Relaxed structures from a DFT study of the reaction Sn (second layer) + Si (top layer) → Sn (top layer) + Si (second layer) (direct exchange between the top two layers; the two bonded atoms swap places directly, with no adatom or vacancy to help) on Cl-covered Si(001)-2×1, strained by +3.0% in its plane

They can include metastable forms and reference structures, such as a clean host or a free molecule. Learned potentials proposed many of the starting structures, and made any amorphous part.

A slab (Cl16H32Si111Sn), relaxed in r2SCAN+rVV10 with the first 64 atoms held:
160
Lattice="15.836 0 0 0 15.836 0 0 0 22.5" pbc="T T F"
H 1.98 0.826 6
H 5.939 0.826 6
H 9.898 0.826 6
H 13.857 0.826 6
H 1.98 3.134 6
H 5.939 3.134 6
H 9.898 3.134 6
H 13.857 3.134 6
H 1.98 4.785 6
H 5.939 4.785 6
H 9.898 4.785 6
H 13.857 4.785 6
H 1.98 7.093 6
H 5.939 7.093 6
H 9.898 7.093 6
H 13.857 7.093 6
H 1.98 8.743 6
H 5.939 8.743 6
H 9.898 8.743 6
H 13.857 8.743 6
H 1.98 11.052 6
H 5.939 11.052 6
H 9.898 11.052 6
H 13.857 11.052 6
H 1.98 12.703 6
H 5.939 12.703 6
H 9.898 12.703 6
H 13.857 12.703 6
H 1.98 15.011 6
H 5.939 15.011 6
H 9.898 15.011 6
H 13.857 15.011 6
Si 1.98 1.98 6.943
Si 5.939 1.98 6.943
Si 9.898 1.98 6.943
Si 13.857 1.98 6.943
Si 1.98 5.939 6.943
Si 5.939 5.939 6.943
Si 9.898 5.939 6.943
Si 13.857 5.939 6.943
Si 1.98 9.898 6.943
Si 5.939 9.898 6.943
Si 9.898 9.898 6.943
Si 13.857 9.898 6.943
Si 1.98 13.857 6.943
Si 5.939 13.857 6.943
Si 9.898 13.857 6.943
Si 13.857 13.857 6.943
Si 0 1.98 8.273
Si 3.959 1.98 8.273
Si 7.918 1.98 8.273
Si 11.877 1.98 8.273
Si 0 5.939 8.273
Si 3.959 5.939 8.273
Si 7.918 5.939 8.273
Si 11.877 5.939 8.273
Si 0 9.898 8.273
Si 3.959 9.898 8.273
Si 7.918 9.898 8.273
Si 11.877 9.898 8.273
Si 0 13.857 8.273
Si 3.959 13.857 8.273
Si 7.918 13.857 8.273
Si 11.877 13.857 8.273
Si 3.997 0.002 9.603
Si 7.891 0.002 9.604
Si 11.913 0.001 9.599
Si 15.81 -0.001 9.597
Si 3.981 3.953 9.595
Si 7.886 3.962 9.608
Si 11.907 3.955 9.6
Si 15.795 3.958 9.599
Si 3.981 7.924 9.595
Si 7.886 7.915 9.608
Si 11.908 7.922 9.6
Si 15.796 7.919 9.599
Si 3.997 11.875 9.603
Si 7.89 11.876 9.604
Si 11.913 11.876 9.599
Si 15.809 11.878 9.597
Si 1.984 -0.001 10.837
Si 9.904 0.006 10.84
Si 1.969 3.955 10.833
Si 9.903 3.958 10.845
Si 1.969 7.921 10.834
Si 9.903 7.918 10.845
Si 1.983 11.877 10.836
Si 9.904 11.871 10.84
Si 5.945 0.005 11.024
Si 5.921 3.948 11.009
Si 13.852 3.961 11.022
Si 5.921 7.929 11.01
Si 13.852 7.916 11.022
Si 5.945 11.872 11.025
Si 13.864 11.88 11.009
Si 13.864 15.833 11.009
Si 1.982 1.978 12.122
Si 9.909 1.982 12.14
Si 1.925 5.938 12.111
Si 9.952 5.938 12.117
Si 1.981 9.898 12.122
Si 9.909 9.894 12.139
Si 1.986 13.856 12.122
Si 9.91 13.857 12.115
Si 5.794 5.938 12.337
Si 5.95 1.983 12.412
Si 13.869 1.971 12.383
Si 13.846 5.938 12.409
Si 5.949 9.894 12.413
Si 13.869 9.906 12.383
Si 5.942 13.856 12.393
Si 13.867 13.856 12.385
Si 8.055 1.935 13.628
Si 0.118 1.975 13.596
Si 3.843 1.978 13.599
Si 11.789 1.964 13.596
Si 0.093 5.938 13.607
Si 3.765 5.938 13.577
Si 11.763 5.938 13.624
Si 0.118 9.902 13.595
Si 3.843 9.899 13.599
Si 8.055 9.942 13.628
Si 11.789 9.911 13.595
Si 0.122 13.856 13.594
Si 3.847 13.856 13.599
Si 8.044 13.856 13.581
Si 11.776 13.856 13.587
Sn 7.949 5.938 13.776
Si 3.203 -0.001 14.772
Si 11.184 3.924 14.804
Si 0.747 3.954 14.773
Si 3.186 3.954 14.766
Si 0.747 7.923 14.773
Si 3.185 7.922 14.765
Si 11.185 7.952 14.805
Si 0.76 11.879 14.77
Si 3.202 11.878 14.772
Si 8.696 11.916 14.769
Si 11.136 11.887 14.768
Si 0.761 15.833 14.769
Si 8.695 15.797 14.77
Si 11.136 15.824 14.769
Si 8.761 3.779 14.946
Si 8.762 8.098 14.945
Cl 3.876 0 16.721
Cl 0.092 3.947 16.728
Cl 11.951 3.937 16.719
Cl 3.89 3.979 16.704
Cl 0.09 7.928 16.727
Cl 3.89 7.896 16.703
Cl 11.954 7.936 16.719
Cl 0.087 11.881 16.719
Cl 3.874 11.876 16.721
Cl 8.014 11.936 16.716
Cl 11.811 11.884 16.717
Cl 0.088 15.829 16.718
Cl 8.015 15.774 16.717
Cl 11.808 15.826 16.719
Cl 8.197 3.678 16.925
Cl 8.201 8.198 16.925

A slab (Cl16H32Si111Sn), relaxed in r2SCAN+rVV10 with the first 64 atoms held:
160
Lattice="15.836 0 0 0 15.836 0 0 0 22.5" pbc="T T F"
H 1.98 0.826 6
H 5.939 0.826 6
H 9.898 0.826 6
H 13.857 0.826 6
H 1.98 3.134 6
H 5.939 3.134 6
H 9.898 3.134 6
H 13.857 3.134 6
H 1.98 4.785 6
H 5.939 4.785 6
H 9.898 4.785 6
H 13.857 4.785 6
H 1.98 7.093 6
H 5.939 7.093 6
H 9.898 7.093 6
H 13.857 7.093 6
H 1.98 8.743 6
H 5.939 8.743 6
H 9.898 8.743 6
H 13.857 8.743 6
H 1.98 11.052 6
H 5.939 11.052 6
H 9.898 11.052 6
H 13.857 11.052 6
H 1.98 12.703 6
H 5.939 12.703 6
H 9.898 12.703 6
H 13.857 12.703 6
H 1.98 15.011 6
H 5.939 15.011 6
H 9.898 15.011 6
H 13.857 15.011 6
Si 1.98 1.98 6.943
Si 5.939 1.98 6.943
Si 9.898 1.98 6.943
Si 13.857 1.98 6.943
Si 1.98 5.939 6.943
Si 5.939 5.939 6.943
Si 9.898 5.939 6.943
Si 13.857 5.939 6.943
Si 1.98 9.898 6.943
Si 5.939 9.898 6.943
Si 9.898 9.898 6.943
Si 13.857 9.898 6.943
Si 1.98 13.857 6.943
Si 5.939 13.857 6.943
Si 9.898 13.857 6.943
Si 13.857 13.857 6.943
Si 0 1.98 8.273
Si 3.959 1.98 8.273
Si 7.918 1.98 8.273
Si 11.877 1.98 8.273
Si 0 5.939 8.273
Si 3.959 5.939 8.273
Si 7.918 5.939 8.273
Si 11.877 5.939 8.273
Si 0 9.898 8.273
Si 3.959 9.898 8.273
Si 7.918 9.898 8.273
Si 11.877 9.898 8.273
Si 0 13.857 8.273
Si 3.959 13.857 8.273
Si 7.918 13.857 8.273
Si 11.877 13.857 8.273
Si 3.99 0 9.599
Si 7.887 0 9.6
Si 11.912 0 9.598
Si 15.805 0 9.599
Si 3.987 3.956 9.595
Si 7.891 3.96 9.603
Si 11.91 3.959 9.601
Si 15.806 3.957 9.597
Si 3.992 7.918 9.604
Si 7.887 7.918 9.604
Si 11.901 7.918 9.61
Si 15.802 7.918 9.601
Si 3.987 11.88 9.595
Si 7.891 11.876 9.603
Si 11.91 11.877 9.601
Si 15.806 11.879 9.597
Si 1.98 0 10.838
Si 9.902 0 10.832
Si 1.978 3.958 10.837
Si 9.903 3.965 10.848
Si 1.978 7.918 10.838
Si 1.978 11.879 10.837
Si 9.903 11.87 10.848
Si 9.887 7.918 10.86
Si 5.936 0 11.013
Si 13.859 0 11.014
Si 5.932 3.949 11.004
Si 13.862 3.955 11.011
Si 5.943 7.918 11.024
Si 13.855 7.918 11.019
Si 5.933 11.887 11.004
Si 13.862 11.881 11.011
Si 1.98 1.979 12.124
Si 9.902 1.976 12.121
Si 1.975 5.937 12.122
Si 1.976 9.899 12.122
Si 1.98 13.857 12.123
Si 9.902 13.859 12.121
Si 9.889 5.94 12.154
Si 9.889 9.896 12.154
Si 5.936 1.975 12.389
Si 13.86 1.978 12.389
Si 5.922 5.917 12.378
Si 13.864 5.929 12.386
Si 5.922 9.918 12.378
Si 13.864 9.907 12.385
Si 5.936 13.861 12.389
Si 13.861 13.858 12.388
Si 8.034 1.95 13.588
Si 0.116 1.979 13.596
Si 3.844 1.979 13.597
Si 11.768 1.976 13.593
Si 7.993 5.823 13.591
Si 0.116 5.937 13.599
Si 3.839 5.932 13.591
Si 11.782 5.93 13.603
Si 0.116 9.898 13.599
Si 3.839 9.904 13.591
Si 11.782 9.906 13.604
Si 7.993 10.013 13.591
Si 0.116 13.858 13.595
Si 3.844 13.858 13.596
Si 8.034 13.886 13.588
Si 11.768 13.86 13.593
Si 0.759 0 14.769
Si 3.2 0 14.77
Si 8.684 0 14.766
Si 11.123 0 14.769
Si 8.678 3.894 14.772
Si 11.122 3.947 14.773
Si 0.758 3.957 14.77
Si 3.199 3.957 14.77
Si 0.772 7.918 14.77
Si 3.212 7.918 14.759
Si 11.323 7.918 14.834
Si 0.757 11.879 14.77
Si 3.198 11.88 14.77
Si 8.679 11.942 14.772
Si 11.122 11.888 14.773
Sn 8.674 7.918 14.971
Cl 0.083 -0.001 16.716
Cl 3.876 0 16.717
Cl 8.001 0 16.711
Cl 11.799 0 16.716
Cl 8.005 3.924 16.718
Cl 0.078 3.956 16.716
Cl 3.877 3.962 16.716
Cl 11.786 3.952 16.724
Cl 0.146 7.918 16.733
Cl 3.905 7.919 16.698
Cl 12.218 7.918 16.688
Cl 0.076 11.879 16.715
Cl 3.877 11.876 16.715
Cl 8.005 11.91 16.718
Cl 11.787 11.885 16.724
Cl 7.918 7.914 17.188

A slab (Cl16H32Si111Sn), relaxed in r2SCAN+rVV10 with the first 64 atoms held:
160
Lattice="15.836 0 0 0 15.836 0 0 0 22.5" pbc="T T F"
H 1.98 0.826 6
H 5.939 0.826 6
H 9.898 0.826 6
H 13.857 0.826 6
H 1.98 3.134 6
H 5.939 3.134 6
H 9.898 3.134 6
H 13.857 3.134 6
H 1.98 4.785 6
H 5.939 4.785 6
H 9.898 4.785 6
H 13.857 4.785 6
H 1.98 7.093 6
H 5.939 7.093 6
H 9.898 7.093 6
H 13.857 7.093 6
H 1.98 8.743 6
H 5.939 8.743 6
H 9.898 8.743 6
H 13.857 8.743 6
H 1.98 11.052 6
H 5.939 11.052 6
H 9.898 11.052 6
H 13.857 11.052 6
H 1.98 12.703 6
H 5.939 12.703 6
H 9.898 12.703 6
H 13.857 12.703 6
H 1.98 15.011 6
H 5.939 15.011 6
H 9.898 15.011 6
H 13.857 15.011 6
Si 1.98 1.98 6.943
Si 5.939 1.98 6.943
Si 9.898 1.98 6.943
Si 13.857 1.98 6.943
Si 1.98 5.939 6.943
Si 5.939 5.939 6.943
Si 9.898 5.939 6.943
Si 13.857 5.939 6.943
Si 1.98 9.898 6.943
Si 5.939 9.898 6.943
Si 9.898 9.898 6.943
Si 13.857 9.898 6.943
Si 1.98 13.857 6.943
Si 5.939 13.857 6.943
Si 9.898 13.857 6.943
Si 13.857 13.857 6.943
Si 0 1.98 8.273
Si 3.959 1.98 8.273
Si 7.918 1.98 8.273
Si 11.877 1.98 8.273
Si 0 5.939 8.273
Si 3.959 5.939 8.273
Si 7.918 5.939 8.273
Si 11.877 5.939 8.273
Si 0 9.898 8.273
Si 3.959 9.898 8.273
Si 7.918 9.898 8.273
Si 11.877 9.898 8.273
Si 0 13.857 8.273
Si 3.959 13.857 8.273
Si 7.918 13.857 8.273
Si 11.877 13.857 8.273
Si 7.891 0.001 9.603
Si 11.91 0 9.601
Si 3.992 3.959 9.604
Si 7.887 3.959 9.604
Si 11.901 3.959 9.61
Si 15.802 3.959 9.601
Si 3.987 7.921 9.595
Si 7.891 7.917 9.603
Si 11.91 7.918 9.601
Si 15.806 7.92 9.597
Si 3.99 11.877 9.599
Si 7.887 11.877 9.6
Si 11.912 11.877 9.598
Si 15.805 11.877 9.599
Si 3.987 15.833 9.595
Si 15.806 15.834 9.597
Si 1.978 -0.002 10.837
Si 9.903 0.007 10.848
Si 1.978 3.959 10.838
Si 1.978 7.92 10.837
Si 9.903 7.912 10.848
Si 1.98 11.877 10.838
Si 9.902 11.877 10.832
Si 9.887 3.959 10.86
Si 5.943 3.959 11.023
Si 13.855 3.959 11.02
Si 5.933 7.928 11.004
Si 13.862 7.922 11.011
Si 5.936 11.877 11.013
Si 13.859 11.877 11.014
Si 5.932 15.825 11.004
Si 13.862 15.832 11.011
Si 1.976 1.978 12.122
Si 1.976 5.94 12.122
Si 1.98 9.898 12.123
Si 9.902 9.901 12.121
Si 1.98 13.856 12.124
Si 9.902 13.854 12.121
Si 9.889 1.981 12.154
Si 9.889 5.937 12.154
Si 5.922 1.958 12.378
Si 13.863 1.97 12.386
Si 13.863 5.948 12.386
Si 5.922 5.96 12.378
Si 5.936 9.902 12.389
Si 13.861 9.899 12.389
Si 5.936 13.852 12.389
Si 13.86 13.855 12.389
Si 7.993 1.864 13.591
Si 0.116 1.978 13.599
Si 3.84 1.973 13.59
Si 11.782 1.971 13.604
Si 0.116 5.94 13.599
Si 3.839 5.945 13.591
Si 11.782 5.947 13.604
Si 7.993 6.054 13.591
Si 0.116 9.898 13.596
Si 3.844 9.899 13.596
Si 8.034 9.927 13.588
Si 11.768 9.902 13.593
Si 8.034 13.827 13.588
Si 0.116 13.856 13.596
Si 3.844 13.856 13.596
Si 11.768 13.853 13.593
Si 0.772 3.959 14.769
Si 3.212 3.959 14.758
Si 11.323 3.959 14.835
Si 0.758 7.92 14.77
Si 3.199 7.92 14.771
Si 11.122 7.93 14.773
Si 8.678 7.983 14.771
Si 0.76 11.877 14.769
Si 3.2 11.877 14.769
Si 8.683 11.877 14.767
Si 11.123 11.877 14.769
Si 0.758 15.834 14.771
Si 3.2 15.834 14.771
Si 8.678 15.771 14.771
Si 11.121 15.825 14.773
Sn 8.674 3.959 14.972
Cl 3.878 0.003 16.716
Cl 0.146 3.959 16.732
Cl 3.905 3.959 16.698
Cl 12.219 3.959 16.687
Cl 0.078 7.92 16.716
Cl 3.877 7.916 16.716
Cl 11.786 7.927 16.724
Cl 8.004 7.952 16.717
Cl 0.082 11.876 16.716
Cl 3.879 11.878 16.716
Cl 8 11.876 16.711
Cl 11.799 11.877 16.716
Cl 0.081 15.833 16.717
Cl 8.002 15.802 16.717
Cl 11.785 15.829 16.724
Cl 7.917 3.959 17.188

A slab (Cl16H32Si111Sn), relaxed in r2SCAN+rVV10 with the first 64 atoms held:
160
Lattice="15.836 0 0 0 15.836 0 0 0 25" pbc="T T F"
H 1.98 0.826 6
H 5.939 0.826 6
H 9.898 0.826 6
H 13.857 0.826 6
H 1.98 3.134 6
H 5.939 3.134 6
H 9.898 3.134 6
H 13.857 3.134 6
H 1.98 4.785 6
H 5.939 4.785 6
H 9.898 4.785 6
H 13.857 4.785 6
H 1.98 7.093 6
H 5.939 7.093 6
H 9.898 7.093 6
H 13.857 7.093 6
H 1.98 8.743 6
H 5.939 8.743 6
H 9.898 8.743 6
H 13.857 8.743 6
H 1.98 11.052 6
H 5.939 11.052 6
H 9.898 11.052 6
H 13.857 11.052 6
H 1.98 12.703 6
H 5.939 12.703 6
H 9.898 12.703 6
H 13.857 12.703 6
H 1.98 15.011 6
H 5.939 15.011 6
H 9.898 15.011 6
H 13.857 15.011 6
Si 1.98 1.98 6.942
Si 5.939 1.98 6.942
Si 9.898 1.98 6.942
Si 13.857 1.98 6.942
Si 1.98 5.939 6.942
Si 5.939 5.939 6.942
Si 9.898 5.939 6.942
Si 13.857 5.939 6.942
Si 1.98 9.898 6.942
Si 5.939 9.898 6.942
Si 9.898 9.898 6.942
Si 13.857 9.898 6.942
Si 1.98 13.857 6.942
Si 5.939 13.857 6.942
Si 9.898 13.857 6.942
Si 13.857 13.857 6.942
Si 0 1.98 8.273
Si 3.959 1.98 8.273
Si 7.918 1.98 8.273
Si 11.877 1.98 8.273
Si 0 5.939 8.273
Si 3.959 5.939 8.273
Si 7.918 5.939 8.273
Si 11.877 5.939 8.273
Si 0 9.898 8.273
Si 3.959 9.898 8.273
Si 7.918 9.898 8.273
Si 11.877 9.898 8.273
Si 0 13.857 8.273
Si 3.959 13.857 8.273
Si 7.918 13.857 8.273
Si 11.877 13.857 8.273
Si 3.996 0.002 9.603
Si 7.891 0.001 9.603
Si 11.913 0.001 9.598
Si 15.81 -0.001 9.597
Si 3.981 3.953 9.595
Si 7.886 3.962 9.608
Si 11.906 3.955 9.601
Si 15.796 3.958 9.599
Si 3.981 7.924 9.595
Si 7.886 7.915 9.608
Si 11.907 7.922 9.601
Si 15.796 7.92 9.599
Si 3.996 11.875 9.603
Si 7.891 11.875 9.603
Si 11.913 11.876 9.598
Si 15.81 11.878 9.597
Si 1.984 0 10.838
Si 9.905 0.006 10.84
Si 1.968 3.956 10.835
Si 9.902 3.959 10.848
Si 1.968 7.921 10.835
Si 9.902 7.918 10.848
Si 1.984 11.878 10.839
Si 9.905 11.871 10.84
Si 5.945 0.005 11.023
Si 5.922 3.948 11.009
Si 13.852 3.96 11.021
Si 5.922 7.929 11.009
Si 13.852 7.917 11.021
Si 5.945 11.872 11.023
Si 13.865 11.881 11.008
Si 13.865 15.833 11.007
Si 1.98 1.979 12.124
Si 9.909 1.981 12.139
Si 1.925 5.939 12.112
Si 9.949 5.938 12.122
Si 1.981 9.898 12.124
Si 9.909 9.896 12.139
Si 1.986 13.857 12.125
Si 9.91 13.856 12.115
Si 5.796 5.939 12.34
Si 5.948 1.983 12.412
Si 13.869 1.97 12.381
Si 13.846 5.939 12.406
Si 5.949 9.894 12.412
Si 13.869 9.907 12.381
Si 5.942 13.857 12.391
Si 13.867 13.857 12.384
Si 8.054 1.935 13.626
Si 0.116 1.975 13.596
Si 3.843 1.979 13.599
Si 11.79 1.964 13.593
Si 0.091 5.938 13.607
Si 3.766 5.938 13.576
Si 11.766 5.939 13.62
Si 0.116 9.902 13.596
Si 3.844 9.898 13.599
Si 8.054 9.942 13.626
Si 11.79 9.913 13.593
Si 0.12 13.856 13.594
Si 3.85 13.857 13.6
Si 8.044 13.857 13.578
Si 11.777 13.857 13.587
Sn 7.948 5.939 13.784
Si 3.202 0 14.772
Si 11.19 3.925 14.801
Si 0.746 3.954 14.774
Si 3.183 3.956 14.764
Si 0.747 7.923 14.774
Si 3.184 7.921 14.764
Si 11.191 7.952 14.801
Si 0.761 11.879 14.77
Si 3.202 11.877 14.772
Si 8.695 11.917 14.767
Si 11.135 11.888 14.768
Si 0.761 15.834 14.77
Si 8.695 15.796 14.767
Si 11.135 15.826 14.768
Si 8.767 3.777 14.944
Si 8.767 8.1 14.944
Cl 3.878 0.004 16.719
Cl 11.974 3.94 16.708
Cl 0.086 3.95 16.727
Cl 3.89 3.981 16.702
Cl 0.086 7.927 16.726
Cl 3.892 7.897 16.7
Cl 11.974 7.936 16.708
Cl 0.083 11.88 16.717
Cl 3.876 11.873 16.72
Cl 8.011 11.941 16.711
Cl 11.81 11.886 16.716
Cl 0.083 15.832 16.717
Cl 8.011 15.771 16.711
Cl 11.811 15.827 16.715
Cl 8.212 3.664 16.924
Cl 8.213 8.212 16.925
